Relaxed structures from a DFT study of B on Ge's site at the 30° Shockley partial in Ge (Fd-3m)

They can include metastable forms and reference structures, such as a clean host or a free molecule. Learned potentials proposed many of the starting structures, and made any amorphous part.

The defect in the perfect supercell (BGe575), relaxed in r2SCAN:
576
Lattice="20.8635 -19.6703 0 20.8635 19.6703 0 0 0 16.0607" pbc="T T T"
Ge 20.864 -17.213 -0.001
Ge 23.181 -16.391 -0.001
Ge 16.229 -13.94 -0.001
Ge 23.187 -13.931 -0.001
Ge 18.546 -13.117 0
Ge 25.505 -13.109 -0.001
Ge 11.592 -10.658 0
Ge 18.549 -10.656 0
Ge 13.91 -9.838 0.001
Ge 20.867 -9.836 0
Ge 13.91 -7.377 0
Ge 20.872 -7.375 0
Ge 9.27 -6.559 0.001
Ge 16.229 -6.557 0.001
Ge 23.192 -6.558 -0.001
Ge 9.271 -4.098 0
Ge 16.229 -4.097 0
Ge 23.189 -4.098 -0.001
Ge 30.155 -4.11 0.002
Ge 4.632 -3.279 0
Ge 11.589 -3.278 0.001
Ge 18.547 -3.276 0.001
Ge 25.508 -3.282 -0.001
Ge 4.635 -0.819 -0.001
Ge 11.59 -0.817 0
Ge 18.545 -0.815 0
Ge 25.504 -0.822 0
Ge 6.953 0.002 0
Ge 13.908 0.003 0.001
Ge 20.864 0.001 0.001
Ge 27.824 -0.007 -0.001
Ge 6.956 2.463 -0.001
Ge 13.908 2.464 0
Ge 20.862 2.462 0
Ge 27.821 2.453 -0.001
Ge 9.272 3.285 -0.001
Ge 16.224 3.287 0.001
Ge 23.181 3.278 0
Ge 30.14 3.267 -0.001
Ge 37.089 3.269 -0.001
Ge 9.277 5.746 -0.002
Ge 23.179 5.738 -0.001
Ge 30.138 5.729 0
Ge 18.54 6.564 -0.001
Ge 25.498 6.555 0
Ge 32.455 6.551 0
Ge 25.496 9.015 0
Ge 20.854 9.837 -0.001
Ge 27.816 9.832 0
Ge 27.814 12.292 0
Ge 23.172 13.113 0.001
Ge 23.178 15.573 -0.001
Ge 20.858 19.668 -0.001
Ge 33.627 -6.567 1.928
Ge 19.704 -16.394 2.007
Ge 19.708 -13.934 2.007
Ge 26.663 -13.93 2.007
Ge 15.069 -13.119 2.007
Ge 22.026 -13.113 2.007
Ge 15.07 -10.658 2.007
Ge 22.03 -10.653 2.006
Ge 28.987 -10.648 2.005
Ge 17.389 -9.837 2.008
Ge 24.35 -9.833 2.006
Ge 10.43 -7.378 2.008
Ge 17.391 -7.377 2.007
Ge 24.367 -7.374 2
Ge 31.305 -7.363 1.996
Ge 12.75 -6.558 2.009
Ge 19.71 -6.556 2.008
Ge 26.694 -6.56 1.991
Ge 5.793 -4.098 2.007
Ge 12.75 -4.097 2.008
Ge 19.708 -4.095 2.008
Ge 26.67 -4.101 2.005
Ge 33.605 -4.111 1.996
Ge 8.111 -3.278 2.008
Ge 15.068 -3.277 2.008
Ge 22.027 -3.279 2.008
Ge 28.987 -3.286 2.003
Ge 35.924 -3.291 1.997
Ge 1.155 -0.821 2.006
Ge 8.113 -0.818 2.007
Ge 15.068 -0.816 2.008
Ge 22.025 -0.819 2.008
Ge 28.984 -0.828 2.005
Ge 35.93 -0.831 2.004
Ge 3.473 -0.001 2.007
Ge 10.43 0.004 2.007
Ge 17.385 0.005 2.009
Ge 24.344 -0.002 2.008
Ge 31.309 -0.033 1.991
Ge 38.246 -0.006 2.006
Ge 31.303 2.434 2
Ge 3.477 2.459 2.007
Ge 10.432 2.465 2.006
Ge 17.383 2.466 2.007
Ge 24.341 2.458 2.007
Ge 38.25 2.454 2.007
Ge 5.795 3.28 2.007
Ge 12.749 3.287 2.007
Ge 19.702 3.283 2.008
Ge 26.661 3.274 2.007
Ge 33.615 3.268 2.005
Ge 12.748 5.748 2.003
Ge 19.699 5.743 2.006
Ge 26.658 5.735 2.007
Ge 33.615 5.729 2.006
Ge 8.116 6.563 2.007
Ge 15.056 6.592 1.994
Ge 22.018 6.559 2.008
Ge 28.978 6.551 2.008
Ge 22.015 9.018 2.006
Ge 28.976 9.012 2.008
Ge 15.044 9.062 1.976
Ge 10.439 9.846 1.998
Ge 17.371 9.845 2.002
Ge 24.335 9.835 2.008
Ge 31.294 9.832 2.008
Ge 17.336 12.302 1.976
Ge 24.333 12.294 2.007
Ge 19.667 13.113 1.993
Ge 26.653 13.111 2.009
Ge 19.695 15.572 2.003
Ge 22.014 16.389 2.006
Ge 20.864 -17.213 4.015
Ge 23.181 -16.392 4.015
Ge 16.23 -13.936 4.015
Ge 23.185 -13.932 4.015
Ge 18.548 -13.115 4.015
Ge 25.502 -13.112 4.015
Ge 11.592 -10.659 4.015
Ge 18.551 -10.655 4.015
Ge 25.507 -10.652 4.015
Ge 13.91 -9.838 4.016
Ge 20.869 -9.835 4.015
Ge 27.825 -9.834 4.013
Ge 13.912 -7.377 4.015
Ge 20.876 -7.375 4.012
Ge 27.829 -7.374 4.014
Ge 9.268 -6.559 4.016
Ge 16.231 -6.557 4.016
Ge 23.198 -6.558 4.01
Ge 30.146 -6.56 4.01
Ge 9.271 -4.098 4.015
Ge 16.229 -4.096 4.015
Ge 23.188 -4.098 4.014
Ge 30.141 -4.1 4.015
Ge 37.083 -4.099 4.009
Ge 4.63 -3.28 4.015
Ge 11.589 -3.277 4.016
Ge 18.547 -3.275 4.017
Ge 25.507 -3.283 4.014
Ge 32.46 -3.289 4.01
Ge 4.633 -0.82 4.014
Ge 11.59 -0.816 4.015
Ge 18.545 -0.814 4.017
Ge 25.505 -0.823 4.014
Ge 32.458 -0.831 4.013
Ge 39.406 -0.822 4.014
Ge 6.951 0.001 4.015
Ge 13.908 0.005 4.015
Ge 20.865 0.002 4.016
Ge 27.824 -0.006 4.013
Ge 34.774 -0.008 4.013
Ge 6.954 2.461 4.015
Ge 13.907 2.466 4.014
Ge 20.862 2.462 4.015
Ge 27.821 2.454 4.014
Ge 34.775 2.452 4.014
Ge 9.271 3.282 4.015
Ge 16.221 3.296 4.011
Ge 23.181 3.279 4.016
Ge 30.143 3.263 4.01
Ge 37.091 3.274 4.015
Ge 9.273 5.742 4.014
Ge 23.178 5.739 4.016
Ge 30.14 5.726 4.012
Ge 16.215 5.761 4.005
Ge 11.59 6.564 4.014
Ge 18.538 6.565 4.013
Ge 25.498 6.555 4.016
Ge 32.456 6.55 4.015
Ge 11.589 9.024 4.01
Ge 18.533 9.025 4.01
Ge 25.495 9.015 4.015
Ge 13.906 9.846 4.009
Ge 20.852 9.838 4.013
Ge 27.815 9.83 4.016
Ge 13.897 12.303 3.98
Ge 20.838 12.298 4.005
Ge 27.812 12.291 4.017
Ge 16.215 13.112 4.009
Ge 23.162 13.112 4.011
Ge 23.175 15.572 4.014
Ge 18.538 16.389 4.013
Ge 20.86 19.668 4.015
Ge 19.704 -16.393 6.023
Ge 19.707 -13.934 6.023
Ge 26.661 -13.931 6.023
Ge 15.07 -13.117 6.023
Ge 22.025 -13.113 6.023
Ge 15.072 -10.656 6.023
Ge 22.028 -10.654 6.023
Ge 28.981 -10.651 6.023
Ge 17.39 -9.836 6.023
Ge 24.347 -9.835 6.024
Ge 10.431 -7.378 6.022
Ge 17.395 -7.376 6.023
Ge 24.35 -7.375 6.023
Ge 31.299 -7.373 6.022
Ge 12.75 -6.558 6.023
Ge 19.716 -6.557 6.024
Ge 26.668 -6.559 6.024
Ge 33.617 -6.56 6.023
Ge 5.791 -4.099 6.022
Ge 12.75 -4.097 6.022
Ge 19.709 -4.096 6.023
Ge 26.665 -4.099 6.023
Ge 33.612 -4.102 6.022
Ge 8.11 -3.279 6.023
Ge 15.068 -3.276 6.023
Ge 22.028 -3.28 6.024
Ge 28.983 -3.283 6.024
Ge 35.93 -3.284 6.023
Ge 1.156 -0.821 6.022
Ge 8.111 -0.819 6.022
Ge 15.067 -0.815 6.022
Ge 22.026 -0.819 6.023
Ge 28.981 -0.824 6.023
Ge 35.931 -0.824 6.022
Ge 3.474 -0.001 6.023
Ge 10.429 0.002 6.023
Ge 17.383 0.012 6.023
Ge 24.346 -0.003 6.023
Ge 31.3 -0.009 6.023
Ge 38.248 -0.004 6.023
Ge 3.477 2.459 6.023
Ge 10.431 2.463 6.023
Ge 17.379 2.476 6.022
Ge 24.343 2.457 6.022
Ge 31.299 2.45 6.023
Ge 38.251 2.456 6.023
Ge 5.795 3.28 6.023
Ge 12.747 3.285 6.023
Ge 19.701 3.285 6.023
Ge 26.662 3.274 6.023
Ge 33.616 3.272 6.023
Ge 12.747 5.745 6.023
Ge 19.696 5.745 6.022
Ge 26.659 5.734 6.022
Ge 33.616 5.732 6.023
Ge 28.98 6.545 6.023
Ge 8.115 6.56 6.023
Ge 15.062 6.569 6.023
Ge 22.016 6.561 6.023
Ge 15.059 9.029 6.023
Ge 22.012 9.021 6.022
Ge 28.978 9.008 6.022
Ge 10.435 9.838 6.023
Ge 17.378 9.84 6.023
Ge 24.332 9.835 6.023
Ge 31.295 9.831 6.023
Ge 17.371 12.298 6.022
Ge 24.322 12.295 6.022
Ge 19.69 13.113 6.023
Ge 26.646 13.111 6.023
Ge 19.696 15.573 6.022
Ge 22.015 16.39 6.023
Ge 20.864 -17.213 8.031
Ge 23.181 -16.392 8.031
Ge 16.23 -13.936 8.031
Ge 23.185 -13.932 8.031
Ge 18.548 -13.115 8.031
Ge 25.502 -13.112 8.031
Ge 11.592 -10.659 8.03
Ge 18.551 -10.655 8.031
Ge 25.507 -10.652 8.031
Ge 13.91 -9.838 8.031
Ge 20.869 -9.835 8.032
Ge 27.825 -9.834 8.034
Ge 13.912 -7.377 8.03
Ge 20.876 -7.375 8.034
Ge 27.829 -7.374 8.033
Ge 9.268 -6.559 8.03
Ge 16.231 -6.557 8.03
Ge 23.198 -6.558 8.037
Ge 30.146 -6.56 8.036
Ge 9.271 -4.098 8.03
Ge 16.229 -4.096 8.03
Ge 23.189 -4.098 8.031
Ge 30.141 -4.1 8.032
Ge 37.083 -4.099 8.036
Ge 4.63 -3.28 8.031
Ge 11.589 -3.277 8.031
Ge 18.547 -3.275 8.03
Ge 25.507 -3.283 8.034
Ge 32.46 -3.288 8.036
Ge 4.633 -0.82 8.031
Ge 11.59 -0.816 8.03
Ge 18.545 -0.814 8.028
Ge 25.506 -0.823 8.032
Ge 32.458 -0.83 8.032
Ge 39.406 -0.822 8.031
Ge 6.951 0.001 8.031
Ge 13.908 0.005 8.031
Ge 20.865 0.002 8.03
Ge 27.825 -0.006 8.034
Ge 34.774 -0.008 8.033
Ge 6.954 2.461 8.031
Ge 13.907 2.466 8.031
Ge 20.862 2.462 8.029
Ge 27.821 2.454 8.031
Ge 34.775 2.452 8.031
Ge 9.271 3.282 8.031
Ge 16.221 3.296 8.035
Ge 23.181 3.279 8.03
Ge 30.143 3.262 8.037
Ge 37.091 3.274 8.031
Ge 9.273 5.742 8.031
Ge 23.178 5.739 8.029
Ge 30.14 5.725 8.033
Ge 16.215 5.761 8.04
Ge 11.589 6.565 8.032
Ge 18.538 6.565 8.033
Ge 25.498 6.555 8.03
Ge 32.456 6.551 8.032
Ge 11.589 9.025 8.036
Ge 18.533 9.025 8.034
Ge 25.495 9.015 8.029
Ge 13.905 9.847 8.037
Ge 20.852 9.838 8.033
Ge 27.815 9.831 8.03
Ge 20.838 12.298 8.04
Ge 27.812 12.292 8.028
Ge 16.215 13.112 8.037
Ge 23.162 13.112 8.035
Ge 23.175 15.572 8.031
Ge 18.537 16.389 8.032
Ge 20.86 19.668 8.031
Ge 13.896 12.304 8.066
Ge 19.704 -16.394 10.039
Ge 19.708 -13.934 10.039
Ge 26.663 -13.93 10.039
Ge 15.069 -13.119 10.039
Ge 22.026 -13.113 10.04
Ge 15.07 -10.658 10.038
Ge 22.031 -10.653 10.039
Ge 28.987 -10.648 10.041
Ge 10.431 -9.838 10.038
Ge 17.389 -9.837 10.039
Ge 24.35 -9.833 10.041
Ge 31.303 -9.824 10.049
Ge 10.431 -7.378 10.037
Ge 17.391 -7.377 10.038
Ge 24.367 -7.374 10.046
Ge 31.305 -7.362 10.049
Ge 12.75 -6.558 10.038
Ge 19.71 -6.556 10.039
Ge 5.793 -4.098 10.037
Ge 12.75 -4.097 10.037
Ge 19.708 -4.095 10.038
Ge 26.67 -4.101 10.041
Ge 33.605 -4.111 10.049
Ge 8.111 -3.278 10.038
Ge 15.068 -3.277 10.038
Ge 22.027 -3.279 10.039
Ge 28.987 -3.286 10.046
Ge 35.924 -3.291 10.049
Ge 1.155 -0.821 10.039
Ge 8.113 -0.817 10.038
Ge 15.068 -0.816 10.037
Ge 22.025 -0.819 10.038
Ge 28.984 -0.829 10.041
Ge 35.93 -0.831 10.041
Ge 3.473 -0.001 10.039
Ge 10.43 0.004 10.039
Ge 17.385 0.005 10.038
Ge 24.344 -0.002 10.039
Ge 38.246 -0.006 10.04
Ge 31.303 2.434 10.046
Ge 3.477 2.459 10.039
Ge 10.432 2.465 10.039
Ge 17.383 2.466 10.037
Ge 24.341 2.458 10.037
Ge 38.25 2.454 10.039
Ge 5.795 3.281 10.039
Ge 12.749 3.287 10.039
Ge 19.702 3.283 10.038
Ge 26.66 3.275 10.039
Ge 33.615 3.268 10.041
Ge 12.748 5.748 10.041
Ge 19.699 5.743 10.038
Ge 26.658 5.735 10.037
Ge 33.615 5.729 10.039
Ge 8.116 6.563 10.04
Ge 22.018 6.559 10.038
Ge 28.978 6.551 10.039
Ge 22.015 9.018 10.038
Ge 28.976 9.012 10.037
Ge 17.372 9.845 10.044
Ge 24.335 9.835 10.038
Ge 24.333 12.294 10.037
Ge 26.653 13.111 10.037
Ge 19.695 15.571 10.041
Ge 22.014 16.389 10.039
Ge 26.694 -6.559 10.057
Ge 33.627 -6.567 10.12
Ge 31.309 -0.033 10.056
Ge 15.056 6.592 10.052
Ge 15.044 9.062 10.069
Ge 17.335 12.302 10.069
Ge 19.667 13.113 10.052
Ge 20.864 -17.214 12.046
Ge 23.181 -16.391 12.047
Ge 16.229 -13.94 12.046
Ge 23.187 -13.931 12.047
Ge 18.546 -13.117 12.046
Ge 25.505 -13.108 12.048
Ge 11.592 -10.658 12.045
Ge 18.549 -10.656 12.046
Ge 25.513 -10.649 12.048
Ge 13.91 -9.838 12.046
Ge 20.867 -9.836 12.046
Ge 13.911 -7.377 12.045
Ge 20.872 -7.375 12.046
Ge 9.27 -6.558 12.046
Ge 16.229 -6.557 12.046
Ge 23.192 -6.558 12.047
Ge 9.271 -4.098 12.045
Ge 16.229 -4.097 12.045
Ge 23.189 -4.098 12.046
Ge 30.155 -4.111 12.045
Ge 4.632 -3.279 12.046
Ge 11.589 -3.278 12.046
Ge 18.547 -3.276 12.046
Ge 25.508 -3.282 12.048
Ge 4.635 -0.819 12.045
Ge 11.59 -0.817 12.045
Ge 18.545 -0.815 12.045
Ge 25.504 -0.822 12.046
Ge 39.404 -0.826 12.047
Ge 6.953 0.002 12.046
Ge 13.908 0.003 12.046
Ge 20.864 0.001 12.046
Ge 27.823 -0.007 12.048
Ge 34.773 2.445 12.047
Ge 6.956 2.463 12.046
Ge 13.908 2.464 12.046
Ge 20.862 2.462 12.045
Ge 27.821 2.453 12.046
Ge 9.272 3.286 12.047
Ge 16.224 3.288 12.045
Ge 23.181 3.278 12.046
Ge 30.14 3.268 12.047
Ge 37.088 3.269 12.047
Ge 9.277 5.746 12.047
Ge 16.221 5.749 12.047
Ge 23.179 5.738 12.045
Ge 30.138 5.729 12.045
Ge 11.591 6.569 12.048
Ge 18.54 6.564 12.046
Ge 25.498 6.555 12.046
Ge 32.455 6.551 12.046
Ge 18.534 9.024 12.049
Ge 25.496 9.015 12.045
Ge 20.854 9.837 12.046
Ge 27.816 9.832 12.046
Ge 20.852 12.297 12.047
Ge 27.814 12.292 12.045
Ge 23.172 13.113 12.045
Ge 23.178 15.573 12.045
Ge 18.534 16.386 12.047
Ge 20.858 19.668 12.047
Ge 27.831 -9.828 12.051
Ge 27.875 -7.37 12.067
Ge 30.212 -6.567 12.101
Ge 37.083 -4.109 12.059
Ge 32.489 -3.348 12.101
Ge 32.469 -0.875 12.067
Ge 34.77 -0.017 12.051
Ge 11.599 9.029 12.059
Ge 13.887 9.919 12.08
Ge 16.141 13.105 12.079
Ge 13.764 12.398 12.293
Ge 19.696 -16.404 14.054
Ge 19.703 -13.941 14.053
Ge 26.676 -13.915 14.053
Ge 15.069 -13.118 14.054
Ge 22.022 -13.117 14.054
Ge 15.07 -10.657 14.053
Ge 22.027 -10.656 14.053
Ge 29.02 -10.612 14.053
Ge 17.388 -9.837 14.054
Ge 24.346 -9.835 14.054
Ge 31.337 -9.752 14.054
Ge 10.431 -7.378 14.053
Ge 17.391 -7.376 14.053
Ge 24.356 -7.376 14.053
Ge 31.586 -7.273 14.052
Ge 12.749 -6.558 14.054
Ge 19.71 -6.556 14.054
Ge 26.677 -6.56 14.054
B 33.613 -6.557 14.054
Ge 33.614 -4.405 14.052
Ge 5.793 -4.098 14.053
Ge 12.75 -4.097 14.053
Ge 19.708 -4.096 14.053
Ge 26.673 -4.1 14.053
Ge 8.111 -3.279 14.053
Ge 15.068 -3.277 14.054
Ge 22.026 -3.279 14.054
Ge 28.994 -3.291 14.054
Ge 35.867 -3.346 14.053
Ge 35.908 -0.874 14.053
Ge 1.159 -0.818 14.053
Ge 8.113 -0.818 14.053
Ge 15.068 -0.816 14.053
Ge 22.025 -0.819 14.053
Ge 28.984 -0.831 14.053
Ge 3.477 0.004 14.053
Ge 10.43 0.002 14.053
Ge 17.385 0.005 14.054
Ge 24.344 -0.002 14.054
Ge 31.303 -0.018 14.054
Ge 38.227 -0.03 14.054
Ge 31.299 2.444 14.053
Ge 38.241 2.437 14.053
Ge 3.483 2.466 14.053
Ge 10.432 2.463 14.053
Ge 17.383 2.466 14.053
Ge 24.341 2.458 14.053
Ge 5.802 3.291 14.054
Ge 12.748 3.284 14.053
Ge 19.702 3.282 14.053
Ge 26.66 3.275 14.054
Ge 33.614 3.27 14.053
Ge 12.749 5.744 14.053
Ge 19.7 5.742 14.053
Ge 26.658 5.735 14.053
Ge 33.615 5.731 14.053
Ge 8.132 6.589 14.054
Ge 15.063 6.571 14.054
Ge 22.019 6.559 14.053
Ge 28.978 6.55 14.054
Ge 15.049 9.03 14.053
Ge 22.016 9.018 14.052
Ge 28.977 9.011 14.053
Ge 17.369 9.847 14.053
Ge 24.335 9.835 14.053
Ge 31.294 9.832 14.054
Ge 17.368 12.309 14.053
Ge 24.333 12.294 14.053
Ge 19.69 13.114 14.053
Ge 26.653 13.112 14.053
Ge 19.7 15.573 14.053
Ge 22.018 16.392 14.053
Ge 13.764 12.398 15.814
Ge 27.876 -7.37 16.04
Ge 30.212 -6.566 16.006
Ge 37.083 -4.109 16.046
Ge 32.488 -3.348 16.006
Ge 32.469 -0.875 16.04
Ge 11.599 9.029 16.047
Ge 13.887 9.92 16.027
Ge 16.14 13.105 16.027
Ge 25.513 -10.649 16.059
Ge 27.831 -9.828 16.056
Ge 39.405 -0.826 16.059
Ge 34.77 -0.017 16.056
Ge 34.773 2.445 16.058
Ge 16.221 5.748 16.059
Ge 11.591 6.57 16.059
Ge 18.534 9.024 16.056
Ge 20.852 12.297 16.059
Ge 18.533 16.387 16.059
